Relaxed structures: NaGeCl3

One point defect at a time was put into NaGeCl3: Na vacancy; Cl vacancy; Ge vacancy. The perfect cell has 30 atoms. Its lattice was held, and the atoms relaxed.

NaGeCl3 (R3c), relaxed in r2SCAN (VASP):
{"group": "R3c", "cell": {"a": 7.145, "c": 19.95}, "sites": [["Cl", "18b", 0.0384, 0.2913, 0.1056], ["Ge", "6a", 0, 0, 0.1728], ["Na", "6a", 0, 0, 0.001]]}

NaGeCl3 (R3c), relaxed in PBEsol (GPAW):
{"group": "R3c", "cell": {"a": 6.997, "c": 18.537}, "sites": [["Cl", "18b", 0.0531, 0.3798, 0.772], ["Ge", "6a", 0, 0, 0.1813], ["Na", "6a", 0, 0, 0.4933]]}

NaGeCl3 (R3c), relaxed in LAK (VASP):
{"group": "R3c", "cell": {"a": 7.1, "c": 19.514}, "sites": [["Cl", "18b", 0.0375, 0.4109, 0.7712], ["Ge", "6a", 0, 0, 0.1757], ["Na", "6a", 0, 0, 0.0012]]}

A neutral Na vacancy in NaGeCl3 (R3c), 30-atom cell, relaxed in r2SCAN (VASP):
29
Lattice="-3.5726 6.188 0 3.5726 6.188 0 0 0 -19.9497" pbc="T T T"
Cl 1.208 2.578 -19.07
Cl -1.944 3.853 -19.07
Cl 0.736 5.945 -19.07
Na 0 4.125 -16.887
Ge 0 8.251 -16.821
Cl -0.72 6.423 -15.499
Cl 1.943 8.541 -15.499
Cl -1.223 9.788 -15.499
Ge 0 0 -13.359
Na 0 8.251 -13.4
Cl 1.647 6.522 -12.028
Cl -2.321 7.689 -12.028
Cl 0.674 10.541 -12.028
Na 0 0 -9.923
Ge 0 4.125 -9.927
Cl -0.696 2.301 -8.592
Cl 1.928 4.435 -8.592
Cl -1.232 5.641 -8.592
Ge 0 8.251 -6.633
Na 0 4.125 -6.446
Cl 0.861 6.491 -5.299
Cl -1.954 8.385 -5.299
Cl 1.093 9.876 -5.299
Ge 0 0 -3.334
Na 0 8.251 -3.096
Cl -0.819 1.89 -2.247
Cl 2.345 4.534 -2.247
Cl -1.526 5.952 -2.247
Ge 0 4.125 -0.247

A neutral Na vacancy in NaGeCl3 (R3c), 30-atom cell, relaxed in PBEsol (GPAW):
29
Lattice="-3.4987 6.06 0 3.4987 6.06 0 0 0 -18.5372" pbc="T T T"
Cl 1.33 2.558 -17.576
Cl -1.949 3.629 -17.576
Cl 0.618 5.933 -17.576
Ge 0 8.08 -15.81
Na 0 4.04 -15.444
Cl -1.063 6.41 -14.412
Cl 1.977 7.995 -14.412
Cl -0.915 9.835 -14.412
Ge 0 0 -12.619
Na 0 8.08 -12.322
Cl 0.974 1.727 -11.227
Cl -2.49 4.354 -11.227
Cl 1.517 6.04 -11.227
Ge 0 4.04 -9.415
Na 0 0 -9.137
Cl -0.981 2.327 -8.023
Cl 1.974 4.047 -8.023
Cl -0.993 5.747 -8.023
Ge 0 8.08 -6.341
Na 0 4.04 -5.859
Cl 1.104 6.43 -4.958
Cl -1.981 7.949 -4.958
Cl 0.877 9.861 -4.958
Ge 0 0 -3.19
Na 0 8.08 -2.75
Cl -0.716 1.968 -2.045
Cl 2.152 4.456 -2.045
Cl -1.437 5.696 -2.045
Ge 0 4.04 -0.26

A neutral Cl vacancy in NaGeCl3 (R3c), 30-atom cell, spin-polarized, relaxed in r2SCAN (VASP):
29
Lattice="-3.5726 6.188 0 3.5726 6.188 0 0 0 -19.9497" pbc="T T T"
Cl 0.715 2.322 -18.754
Cl -1.965 4.396 -18.744
Cl 1.173 5.678 -18.746
Na -0.018 4.128 -16.651
Ge -0.03 8.244 -16.728
Cl -0.769 6.435 -15.387
Cl 1.916 8.505 -15.399
Cl -1.218 9.793 -15.389
Ge 3.525 6.179 -13.358
Na 0.002 8.231 -13.3
Cl -2.377 7.735 -12.062
Cl 1.628 6.481 -11.962
Cl 0.694 10.565 -12.028
Na -3.45 6.208 -9.978
Ge 0.271 4.074 -9.928
Cl -1.065 5.675 -8.723
Cl -0.604 2.259 -8.591
Ge -0.042 8.34 -6.88
Na -0.096 4.154 -6.622
Cl 0.812 6.543 -5.611
Cl -1.969 8.496 -5.5
Cl 1.084 9.899 -5.472
Ge 3.528 6.209 -3.487
Na -0.031 8.266 -3.435
Cl -1.664 6.459 -2.17
Cl -0.782 10.58 -2.155
Cl 2.332 7.752 -2.139
Ge -0.029 4.135 -0.134
Na 3.549 6.19 -0.063

A neutral Cl vacancy in NaGeCl3 (R3c), 30-atom cell, spin-polarized, relaxed in PBEsol (GPAW):
29
Lattice="-3.4987 6.06 0 3.4987 6.06 0 0 0 -18.5372" pbc="T T T"
Na 3.459 6.084 -18.469
Cl 0.963 2.355 -17.423
Cl -2.016 4.052 -17.407
Cl 0.949 5.778 -17.399
Ge -0.029 8.086 -15.672
Na -0.021 4.04 -15.314
Cl -1.023 6.373 -14.279
Cl 1.953 8.049 -14.303
Cl -0.999 9.801 -14.257
Ge -0.002 12.071 -12.536
Na 0.031 8.038 -12.189
Cl -2.473 4.337 -11.181
Cl 1.543 6 -11.092
Cl -2.484 7.753 -11.132
Ge 0.317 3.895 -9.335
Na -3.368 6.008 -9.107
Cl -0.815 5.719 -8.096
Cl -0.891 2.244 -7.979
Ge -0.05 8.103 -6.623
Na -0.11 4.058 -5.943
Cl 1.032 6.481 -5.219
Cl -2.011 8.026 -5.177
Cl 0.81 9.902 -5.176
Ge 3.461 6.104 -3.413
Na -0.043 8.133 -3.092
Cl -1.017 1.777 -2.019
Cl 2.441 4.397 -2.022
Cl -1.551 6.072 -2.035
Ge -0.04 4.067 -0.262

A neutral Ge vacancy in NaGeCl3 (R3c), 30-atom cell, relaxed in r2SCAN (VASP):
29
Lattice="-3.5726 6.188 0 3.5726 6.188 0 0 0 -19.9497" pbc="T T T"
Cl 0.872 2.45 -19.151
Cl -1.887 4.207 -19.151
Cl 1.014 5.718 -19.151
Na 0 4.125 -16.98
Ge 0 8.251 -16.865
Cl -0.651 6.403 -15.556
Cl 1.926 8.61 -15.556
Cl -1.274 9.738 -15.556
Ge 0 0 -13.36
Na 0 8.251 -13.411
Cl 1.651 6.536 -12.042
Cl -2.311 7.678 -12.042
Cl 0.66 10.538 -12.042
Na 0 0 -9.902
Ge 0 4.125 -9.829
Cl -0.644 2.283 -8.513
Cl 1.917 4.489 -8.513
Cl -1.273 5.604 -8.513
Ge 0 8.251 -6.533
Na 0 4.125 -6.316
Cl 0.895 6.512 -5.201
Cl -1.953 8.345 -5.201
Cl 1.058 9.895 -5.201
Na 0 8.251 -3.158
Cl -0.922 2.454 -1.879
Cl 1.908 4.163 -1.879
Cl -0.987 5.759 -1.879
Na 0 0 -0.564
Ge 0 4.125 -0.584

A neutral Ge vacancy in NaGeCl3 (R3c), 30-atom cell, relaxed in PBEsol (GPAW):
29
Lattice="-3.4987 6.06 0 3.4987 6.06 0 0 0 -18.5372" pbc="T T T"
Cl 0.959 2.412 -17.677
Cl -1.89 4.024 -17.677
Cl 0.931 5.685 -17.677
Ge 0 8.08 -15.812
Na 0 4.04 -15.497
Cl -0.986 6.381 -14.47
Cl 1.965 8.075 -14.47
Cl -0.979 9.784 -14.47
Ge 0 0 -12.547
Na 0 8.08 -12.3
Cl 1.532 6.107 -11.205
Cl -2.474 7.74 -11.205
Cl 0.942 10.393 -11.205
Ge 0 4.04 -9.316
Na 0 0 -9.033
Cl -0.929 2.317 -7.965
Cl 1.957 4.097 -7.965
Cl -1.027 5.706 -7.965
Ge 0 8.08 -6.224
Na 0 4.04 -5.738
Cl 1.095 6.439 -4.868
Cl -1.969 7.952 -4.868
Cl 0.874 9.849 -4.868
Na 0 8.08 -2.927
Cl -0.831 2.334 -1.824
Cl 1.893 4.174 -1.824
Cl -1.062 5.613 -1.824
Ge 0 4.04 -0.541
Na 0 0 -0.422
